Relaxed structures from a DFT study of interstitial F at the 90° Shockley partial in Si (Fd-3m)

They can include metastable forms and reference structures, such as a clean host or a free molecule. Learned potentials proposed many of the starting structures, and made any amorphous part.

The defect in the dipole's cell (FSi576, net moment 0.9 μB), relaxed in r2SCAN:
577
Lattice="18.8602 -18.9094 0.0129 21.0645 18.9094 -0.0214 0 0 15.3992" pbc="T T T"
Si 19.641 -16.149 0.017
Si 21.829 -15.348 0.018
Si 15.073 -12.99 0.008
Si 21.737 -12.991 0.013
Si 17.294 -12.2 0.013
Si 23.922 -12.162 0.013
Si 10.552 -9.849 0.009
Si 17.26 -9.836 0.011
Si 23.894 -9.821 0.009
Si 19.484 -9.053 0.011
Si 19.512 -6.694 0.012
Si 26.119 -6.702 0.002
Si 8.262 -5.879 0.007
Si 15.069 -5.894 0.005
Si 21.738 -5.904 0.01
Si 28.333 -5.941 0.023
Si 28.37 -3.597 0.02
Si 15.169 -3.53 0.005
Si 21.841 -3.546 0.012
Si 3.681 -2.756 0.02
Si 17.44 -2.757 0.007
Si 24.073 -2.753 0.003
Si 17.748 -0.41 0.017
Si 1.084 0.398 0.033
Si 19.985 0.397 0.001
Si 20.27 2.745 0.008
Si 34.024 2.718 -0.008
Si 7.342 2.791 0.001
Si 13.751 2.892 0.018
Si 22.517 3.545 0.006
Si 15.961 3.601 0.009
Si 36.233 3.555 -0.004
Si 16.021 5.936 0.013
Si 22.625 5.903 0.004
Si 18.232 6.707 0.006
Si 24.867 6.683 0.004
Si 24.897 9.05 0.001
Si 11.643 9.061 -0.006
Si 18.252 9.053 0.009
Si 13.848 9.825 0.031
Si 20.459 9.848 0
Si 27.131 9.836 0.009
Si 20.424 12.204 -0.001
Si 27.106 12.21 -0.001
Si 16.018 12.941 -0.006
Si 22.632 12.996 -0.004
Si 22.537 15.354 -0.006
Si 18.101 16.134 -0.009
Si 30.584 -2.873 0.143
Si 3.35 -0.397 0.082
Si 7.633 0.429 0.071
Si 13.823 12.16 0.065
Si 13.355 0.61 0.264
Si 31.177 -0.629 0.532
Si 11.141 0.616 1.255
Si 33.332 -0.593 1.665
Si 11.722 -3.423 1.805
Si 10.583 2.867 1.76
Si 16.321 -16.145 1.938
Si 18.523 -15.344 1.942
Si 18.421 -12.988 1.936
Si 25.024 -12.959 1.923
Si 13.902 -12.243 1.931
Si 20.628 -12.198 1.936
Si 13.894 -9.853 1.925
Si 20.593 -9.843 1.933
Si 27.184 -9.82 1.909
Si 16.132 -9.059 1.937
Si 29.403 -9.096 1.93
Si 9.433 -9.035 1.938
Si 22.801 -9.043 1.935
Si 29.393 -6.774 1.938
Si 16.165 -6.685 1.94
Si 22.826 -6.693 1.934
Si 9.437 -6.633 1.927
Si 18.41 -5.907 1.938
Si 25.042 -5.912 1.927
Si 11.688 -5.822 1.867
Si 25.127 -3.559 1.929
Si 4.835 -3.532 1.948
Si 18.515 -3.546 1.942
Si 33.744 -2.884 1.931
Si 20.763 -2.751 1.933
Si 14.058 -2.702 1.909
Si 21.056 -0.402 1.921
Si 27.58 -0.445 1.872
Si 23.327 0.393 1.875
Si 37.703 0.404 1.917
Si 29.727 0.512 1.874
Si 23.629 2.741 1.919
Si 4.077 2.761 1.933
Si 16.976 2.752 1.939
Si 30.38 2.778 1.926
Si 32.75 3.416 1.899
Si 19.203 3.544 1.935
Si 25.917 3.498 1.91
Si 6.229 3.608 1.905
Si 12.718 3.727 1.923
Si 32.727 5.826 1.907
Si 19.305 5.898 1.931
Si 25.994 5.874 1.918
Si 12.738 6.035 1.933
Si 28.252 6.639 1.95
Si 14.954 6.736 1.937
Si 21.528 6.697 1.928
Si 8.343 6.767 1.863
Si 28.27 9.036 1.933
Si 14.955 9.064 1.949
Si 21.56 9.057 1.927
Si 17.154 9.845 1.932
Si 23.784 9.848 1.924
Si 17.117 12.189 1.93
Si 23.758 12.212 1.923
Si 19.309 12.988 1.924
Si 25.981 13.012 1.925
Si 19.208 15.339 1.917
Si 21.394 16.144 1.916
Si 21.077 18.502 1.927
Si 31.585 -6.005 2.029
Si 27.353 -2.805 1.952
Si 7.059 -2.704 1.955
Si 14.537 -0.376 2.01
Si 4.482 0.415 2.001
Si 16.754 0.398 1.963
Si 31.571 -3.673 2.087
Si 6.795 -0.338 2.107
Si 11.24 -0.342 3.463
F 30.222 0.259 3.586
Si 34.234 0.342 3.693
Si 9.472 3.683 3.695
Si 26.084 -9.073 3.841
Si 12.776 -9.028 3.843
Si 12.793 -6.63 3.823
Si 10.662 -2.648 3.753
Si 24.319 -0.411 3.83
Si 36.555 -0.417 3.786
Si 1.102 0.405 3.845
Si 26.55 0.381 3.795
Si 33.971 2.709 3.817
Si 13.693 2.78 3.828
Si 22.53 3.541 3.844
Si 36.202 3.532 3.829
Si 22.636 5.904 3.847
Si 9.451 6.007 3.765
Si 31.612 6.64 3.847
Si 24.881 6.687 3.841
Si 24.915 9.062 3.843
Si 20.415 12.193 3.848
Si 27.149 12.256 3.844
Si 22.621 12.986 3.845
Si 22.519 15.342 3.84
Si 18.103 16.146 3.84
Si 19.646 -16.146 3.867
Si 21.833 -15.342 3.869
Si 15.06 -13.01 3.853
Si 21.732 -12.992 3.861
Si 17.285 -12.215 3.859
Si 23.925 -12.196 3.858
Si 10.549 -9.866 3.858
Si 17.258 -9.85 3.857
Si 23.885 -9.853 3.856
Si 19.483 -9.063 3.858
Si 19.515 -6.703 3.857
Si 26.08 -6.746 3.854
Si 28.296 -6.048 3.862
Si 15.052 -5.871 3.863
Si 21.738 -5.907 3.857
Si 8.325 -5.801 3.861
Si 28.301 -3.741 3.879
Si 21.84 -3.552 3.853
Si 34.811 -3.611 3.883
Si 15.127 -3.495 3.87
Si 8.314 -3.386 3.853
Si 3.655 -2.765 3.863
Si 24.068 -2.762 3.852
Si 17.418 -2.745 3.867
Si 3.335 -0.405 3.869
Si 17.729 -0.398 3.923
Si 13.438 0.423 3.901
Si 19.997 0.395 3.874
Si 20.282 2.745 3.855
Si 26.996 2.71 3.872
Si 7.298 2.893 3.856
Si 15.91 3.55 3.858
Si 29.367 5.822 3.9
Si 15.999 5.903 3.86
Si 18.214 6.685 3.853
Si 11.645 6.771 3.853
Si 18.241 9.036 3.851
Si 11.637 9.091 3.862
Si 13.855 9.815 3.88
Si 20.448 9.837 3.851
Si 27.153 9.864 3.85
Si 13.838 12.14 3.915
Si 16.017 12.955 3.864
Si 29.329 3.416 3.952
Si 30.448 -2.923 4.055
Si 7.708 0.603 4.123
Si 29.883 -0.826 4.988
Si 9.912 0.607 5.123
Si 27.61 -0.635 5.614
Si 10.45 2.851 5.628
Si 11.712 -3.434 5.738
Si 33.415 -0.447 5.735
Si 37.692 0.395 5.704
Si 8.357 6.746 5.715
Si 21.101 18.51 5.74
Si 16.294 -16.156 5.781
Si 18.504 -15.358 5.788
Si 18.409 -12.999 5.787
Si 25.022 -12.945 5.796
Si 13.935 -12.211 5.78
Si 20.619 -12.211 5.787
Si 20.58 -9.856 5.786
Si 13.91 -9.834 5.767
Si 27.19 -9.831 5.762
Si 16.145 -9.052 5.78
Si 22.788 -9.065 5.781
Si 29.396 -9.071 5.798
Si 9.431 -9.044 5.785
Si 16.175 -6.685 5.777
Si 22.802 -6.721 5.785
Si 29.389 -6.748 5.81
Si 9.436 -6.644 5.782
Si 25.012 -5.956 5.783
Si 18.418 -5.909 5.781
Si 11.682 -5.83 5.761
Si 18.527 -3.552 5.78
Si 25.052 -3.624 5.791
Si 4.82 -3.549 5.778
Si 27.26 -2.929 5.794
Si 20.773 -2.754 5.78
Si 33.702 -2.807 5.794
Si 7.029 -2.707 5.768
Si 14.019 -2.696 5.818
Si 21.069 -0.407 5.788
Si 4.321 0.409 5.819
Si 16.595 0.405 5.846
Si 23.307 0.404 5.77
Si 16.964 2.746 5.785
Si 4.081 2.773 5.781
Si 23.608 2.752 5.777
Si 19.199 3.537 5.776
Si 25.877 3.532 5.778
Si 32.851 3.501 5.782
Si 6.238 3.63 5.8
Si 12.664 3.581 5.755
Si 12.707 5.926 5.763
Si 19.303 5.896 5.777
Si 25.979 5.896 5.775
Si 32.777 5.878 5.77
Si 14.92 6.692 5.785
Si 21.529 6.688 5.772
Si 28.234 6.664 5.797
Si 14.938 9.032 5.801
Si 21.56 9.048 5.772
Si 28.263 9.05 5.778
Si 17.146 9.813 5.777
Si 23.784 9.835 5.769
Si 17.121 12.155 5.774
Si 23.753 12.2 5.766
Si 19.306 12.986 5.771
Si 25.973 12.996 5.767
Si 19.214 15.343 5.766
Si 21.402 16.147 5.765
Si 31.598 -6.022 5.858
Si 31.581 -3.702 5.933
Si 6.53 -0.373 5.881
Si 14.273 -0.336 5.946
Si 30.624 2.664 5.886
Si 31.277 0.379 6.357
Si 9.817 -0.372 7.309
Si 10.411 -2.68 7.595
Si 26.716 0.344 7.594
Si 34.524 0.363 7.617
Si 9.468 3.674 7.587
Si 9.443 5.996 7.642
Si 19.64 -16.149 7.714
Si 21.829 -15.348 7.716
Si 15.068 -12.998 7.71
Si 21.737 -12.991 7.712
Si 17.29 -12.204 7.714
Si 23.922 -12.163 7.712
Si 10.549 -9.862 7.712
Si 17.257 -9.84 7.711
Si 23.894 -9.821 7.71
Si 12.783 -9.051 7.694
Si 19.481 -9.056 7.711
Si 26.103 -9.041 7.689
Si 12.813 -6.667 7.672
Si 19.509 -6.697 7.712
Si 26.119 -6.701 7.707
Si 8.261 -5.88 7.706
Si 15.067 -5.897 7.704
Si 21.734 -5.906 7.711
Si 28.335 -5.938 7.733
Si 28.377 -3.593 7.75
Si 34.812 -3.644 7.692
Si 8.187 -3.507 7.696
Si 15.168 -3.532 7.704
Si 21.833 -3.549 7.714
Si 3.68 -2.755 7.716
Si 17.439 -2.758 7.705
Si 24.062 -2.756 7.713
Si 17.746 -0.41 7.712
Si 24.415 -0.414 7.66
Si 36.733 -0.415 7.666
Si 1.085 0.398 7.725
Si 19.983 0.397 7.693
Si 20.27 2.745 7.705
Si 27.016 2.7 7.67
Si 34.015 2.7 7.71
Si 7.342 2.791 7.7
Si 13.751 2.892 7.716
Si 29.322 3.434 7.739
Si 22.517 3.544 7.703
Si 36.224 3.547 7.7
Si 15.961 3.601 7.706
Si 29.362 5.832 7.712
Si 16.021 5.936 7.709
Si 22.625 5.902 7.701
Si 31.607 6.646 7.694
Si 11.648 6.736 7.684
Si 18.232 6.707 7.702
Si 24.867 6.681 7.702
Si 24.897 9.048 7.699
Si 11.643 9.058 7.694
Si 18.251 9.053 7.705
Si 13.851 9.814 7.73
Si 20.459 9.848 7.697
Si 27.132 9.831 7.705
Si 20.424 12.203 7.695
Si 27.106 12.207 7.696
Si 16.023 12.931 7.693
Si 22.632 12.995 7.692
Si 22.537 15.354 7.69
Si 18.106 16.13 7.691
Si 3.351 -0.396 7.777
Si 7.632 0.428 7.77
Si 13.83 12.146 7.769
Si 30.596 -2.857 7.887
Si 13.355 0.61 7.962
Si 31.172 -0.63 8.481
Si 11.141 0.615 8.954
Si 33.383 -0.619 9.401
Si 11.722 -3.423 9.504
Si 10.583 2.866 9.459
Si 16.328 -16.146 9.636
Si 18.528 -15.344 9.64
Si 18.422 -12.988 9.635
Si 25.024 -12.961 9.623
Si 13.896 -12.253 9.633
Si 20.629 -12.198 9.635
Si 13.891 -9.861 9.626
Si 20.593 -9.843 9.632
Si 27.184 -9.823 9.61
Si 16.129 -9.063 9.637
Si 29.403 -9.102 9.63
Si 9.431 -9.035 9.636
Si 22.8 -9.044 9.635
Si 29.397 -6.783 9.641
Si 16.162 -6.688 9.64
Si 22.824 -6.695 9.635
Si 9.437 -6.633 9.626
Si 18.406 -5.909 9.638
Si 25.038 -5.913 9.63
Si 11.687 -5.822 9.566
Si 25.123 -3.562 9.634
Si 4.834 -3.531 9.645
Si 18.51 -3.547 9.642
Si 33.758 -2.915 9.641
Si 20.755 -2.753 9.635
Si 14.058 -2.702 9.607
Si 21.035 -0.402 9.62
Si 27.594 -0.434 9.605
Si 23.296 0.396 9.579
Si 37.724 0.404 9.612
Si 23.621 2.742 9.62
Si 4.076 2.761 9.632
Si 16.976 2.753 9.637
Si 32.731 3.387 9.622
Si 19.201 3.544 9.632
Si 25.909 3.5 9.617
Si 6.228 3.607 9.604
Si 12.718 3.726 9.622
Si 32.721 5.804 9.614
Si 19.304 5.899 9.628
Si 25.99 5.875 9.619
Si 12.739 6.033 9.632
Si 28.249 6.638 9.648
Si 14.956 6.731 9.636
Si 21.527 6.697 9.625
Si 8.343 6.764 9.563
Si 28.268 9.036 9.63
Si 14.959 9.058 9.649
Si 21.559 9.057 9.625
Si 17.157 9.841 9.631
Si 23.782 9.848 9.621
Si 17.122 12.183 9.631
Si 23.757 12.213 9.621
Si 19.313 12.985 9.623
Si 25.979 13.013 9.62
Si 19.215 15.335 9.616
Si 21.399 16.142 9.615
Si 21.091 18.501 9.623
Si 31.592 -6.025 9.73
Si 27.338 -2.79 9.668
Si 7.059 -2.704 9.654
Si 14.537 -0.375 9.708
Si 4.48 0.414 9.699
Si 16.755 0.399 9.66
Si 30.38 2.651 9.721
Si 31.581 -3.702 9.809
Si 6.793 -0.338 9.805
Si 29.781 0.353 10.047
Si 11.241 -0.341 11.162
Si 34.3 0.346 11.384
Si 9.472 3.681 11.394
Si 26.086 -9.072 11.541
Si 12.776 -9.027 11.542
Si 12.792 -6.629 11.521
Si 10.662 -2.647 11.452
Si 24.285 -0.407 11.529
Si 36.595 -0.418 11.486
Si 1.105 0.405 11.547
Si 26.5 0.377 11.491
Si 33.994 2.709 11.516
Si 13.693 2.78 11.528
Si 22.523 3.545 11.544
Si 36.216 3.537 11.529
Si 22.632 5.907 11.546
Si 9.452 6.005 11.465
Si 31.608 6.645 11.544
Si 24.875 6.692 11.539
Si 24.912 9.066 11.542
Si 27.148 9.874 11.542
Si 20.416 12.192 11.55
Si 27.147 12.263 11.539
Si 22.622 12.985 11.545
Si 22.52 15.341 11.541
Si 18.114 16.142 11.541
Si 19.65 -16.146 11.566
Si 21.835 -15.342 11.568
Si 15.066 -13.007 11.552
Si 21.734 -12.992 11.561
Si 17.289 -12.212 11.558
Si 23.926 -12.195 11.557
Si 10.549 -9.863 11.556
Si 23.886 -9.852 11.556
Si 17.26 -9.848 11.556
Si 19.484 -9.061 11.557
Si 19.514 -6.703 11.557
Si 26.085 -6.744 11.553
Si 28.3 -6.044 11.559
Si 15.052 -5.87 11.562
Si 21.736 -5.907 11.557
Si 8.324 -5.798 11.559
Si 28.32 -3.736 11.568
Si 21.836 -3.553 11.554
Si 34.827 -3.625 11.588
Si 15.126 -3.495 11.57
Si 8.313 -3.384 11.551
Si 3.656 -2.766 11.563
Si 24.059 -2.759 11.552
Si 17.416 -2.745 11.568
Si 3.337 -0.405 11.57
Si 17.724 -0.397 11.625
Si 13.439 0.423 11.601
Si 19.989 0.396 11.577
Si 20.277 2.746 11.555
Si 26.986 2.704 11.573
Si 7.297 2.892 11.556
Si 15.911 3.55 11.559
Si 29.358 5.838 11.602
Si 15.999 5.902 11.562
Si 18.215 6.684 11.554
Si 11.645 6.768 11.553
Si 18.242 9.034 11.553
Si 11.639 9.087 11.562
Si 13.859 9.806 11.581
Si 20.449 9.836 11.552
Si 13.846 12.127 11.615
Si 16.024 12.944 11.568
Si 30.455 -2.875 11.73
Si 29.317 3.441 11.658
Si 7.707 0.602 11.823
Si 29.89 -0.623 12.226
Si 9.911 0.607 12.823
Si 27.684 -0.613 13.233
Si 10.45 2.851 13.327
Si 11.713 -3.431 13.437
Si 33.443 -0.43 13.395
Si 37.705 0.398 13.411
Si 8.357 6.746 13.415
Si 21.108 18.509 13.446
Si 16.305 -16.153 13.48
Si 18.512 -15.355 13.488
Si 18.413 -12.996 13.486
Si 25.023 -12.945 13.496
Si 13.943 -12.2 13.476
Si 20.622 -12.207 13.487
Si 20.583 -9.852 13.485
Si 13.914 -9.826 13.465
Si 27.192 -9.831 13.461
Si 22.791 -9.061 13.48
Si 29.398 -9.07 13.496
Si 9.431 -9.036 13.481
Si 16.149 -9.047 13.479
Si 16.177 -6.681 13.477
Si 22.808 -6.715 13.483
Si 29.394 -6.749 13.503
Si 9.436 -6.638 13.481
Si 31.601 -6.013 13.544
Si 18.419 -5.907 13.481
Si 25.018 -5.944 13.477
Si 11.682 -5.827 13.46
Si 18.526 -3.55 13.481
Si 25.073 -3.609 13.48
Si 4.82 -3.549 13.479
Si 27.281 -2.895 13.467
Si 20.772 -2.753 13.482
Si 33.703 -2.797 13.482
Si 7.029 -2.707 13.469
Si 14.019 -2.695 13.518
Si 21.061 -0.405 13.493
Si 4.32 0.408 13.522
Si 16.596 0.405 13.55
Si 23.292 0.408 13.471
Si 16.964 2.746 13.487
Si 4.08 2.772 13.482
Si 23.6 2.755 13.476
Si 19.198 3.537 13.479
Si 25.866 3.54 13.468
Si 32.863 3.523 13.468
Si 6.238 3.629 13.5
Si 12.664 3.58 13.455
Si 12.707 5.926 13.464
Si 19.302 5.896 13.479
Si 25.974 5.905 13.472
Si 32.787 5.895 13.463
Si 14.92 6.691 13.488
Si 21.529 6.689 13.474
Si 28.219 6.7 13.481
Si 14.939 9.031 13.505
Si 21.559 9.049 13.474
Si 28.256 9.075 13.472
Si 17.148 9.811 13.481
Si 23.784 9.837 13.47
Si 17.123 12.152 13.48
Si 23.753 12.201 13.468
Si 19.307 12.985 13.474
Si 25.973 12.997 13.467
Si 19.217 15.342 13.469
Si 21.405 16.146 13.468
Si 31.58 -3.692 13.592
Si 6.529 -0.373 13.583
Si 14.273 -0.335 13.648
Si 30.638 2.702 13.555
Si 31.26 0.392 13.791
Si 9.818 -0.372 15.009
Si 26.748 0.347 15.229
Si 10.412 -2.679 15.295
Si 24.436 -0.412 15.338
Si 34.513 0.379 15.3
Si 9.468 3.675 15.287
Si 9.443 5.997 15.342
Si 12.787 -9.044 15.392
Si 26.103 -9.041 15.386
Si 12.815 -6.661 15.372
Si 34.803 -3.632 15.386
Si 8.188 -3.507 15.396
Si 36.722 -0.411 15.365
Si 27.018 2.711 15.352
Si 29.305 3.513 15.366
Si 29.355 5.89 15.385
Si 11.649 6.738 15.384
Si 31.613 6.664 15.383
